Relaxed structures: Cd2AuZn3

Biaxial strain was applied to Cd2AuZn3 in the (0001) plane. Positive strain is tensile. Indices refer to the conventional cell of the ordered crystal (R-3m). On the cubic axes of the simpler crystal in which Zn and Au aren't told apart, (0001) is of the type {111}. The atoms and the rest of the lattice relaxed, so that the only stress is the imposed one.

Cd2AuZn3 (R-3m), relaxed in PBEsol (VASP):
{"group": "R-3m", "cell": {"a": 5.28, "c": 12.51}, "sites": [["Au", "3a", 0, 0, 0], ["Cd", "6c", 0, 0, 0.3756], ["Zn", "9d", 0, 0.5, 0.5]]}

Cd2AuZn3 (R-3m), -1% biaxial strain in the (0001) plane, relaxed in r2SCAN (VASP):
{"group": "R-3m", "cell": {"a": 5.262, "c": 12.711}, "sites": [["Au", "3a", 0, 0, 0], ["Cd", "6c", 0, 0, 0.3757], ["Zn", "9d", 0, 0.5, 0.5]]}

Cd2AuZn3 (R-3m), -1% biaxial strain in the (0001) plane, relaxed in PBEsol (VASP):
{"group": "R-3m", "cell": {"a": 5.227, "c": 12.629}, "sites": [["Au", "3a", 0, 0, 0], ["Cd", "6c", 0, 0, 0.3756], ["Zn", "9d", 0, 0.5, 0.5]]}

Cd2AuZn3 (R-3m), +1% biaxial strain in the (0001) plane, relaxed in r2SCAN (VASP):
{"group": "R-3m", "cell": {"a": 5.368, "c": 12.505}, "sites": [["Au", "3a", 0, 0, 0], ["Cd", "6c", 0, 0, 0.3756], ["Zn", "9d", 0, 0.5, 0.5]]}

Cd2AuZn3 (R-3m), +1% biaxial strain in the (0001) plane, relaxed in PBEsol (VASP):
{"group": "R-3m", "cell": {"a": 5.332, "c": 12.415}, "sites": [["Au", "3a", 0, 0, 0], ["Cd", "6c", 0, 0, 0.3756], ["Zn", "9d", 0, 0.5, 0.5]]}

Cd2AuZn3 (R-3m), +2% biaxial strain in the (0001) plane, relaxed in r2SCAN (VASP):
{"group": "R-3m", "cell": {"a": 5.422, "c": 12.416}, "sites": [["Au", "3a", 0, 0, 0], ["Cd", "6c", 0, 0, 0.3756], ["Zn", "9d", 0, 0.5, 0.5]]}

Cd2AuZn3 (R-3m), +2% biaxial strain in the (0001) plane, relaxed in PBEsol (VASP):
{"group": "R-3m", "cell": {"a": 5.385, "c": 12.324}, "sites": [["Au", "3a", 0, 0, 0], ["Cd", "6c", 0, 0, 0.3757], ["Zn", "9d", 0, 0.5, 0.5]]}

Cd2AuZn3 (R-3m), +2% biaxial strain in the (0001) plane, other dimensions held, relaxed in r2SCAN (VASP):
{"group": "R-3m", "cell": {"a": 5.422, "c": 12.596}, "sites": [["Au", "3a", 0, 0, 0], ["Cd", "6c", 0, 0, 0.3755], ["Zn", "9d", 0, 0.5, 0.5]]}

Cd2AuZn3 (R-3m), +2% biaxial strain in the (0001) plane, other dimensions held, relaxed in PBEsol (VASP):
{"group": "R-3m", "cell": {"a": 5.385, "c": 12.511}, "sites": [["Au", "3a", 0, 0, 0], ["Cd", "6c", 0, 0, 0.3756], ["Zn", "9d", 0, 0.5, 0.5]]}
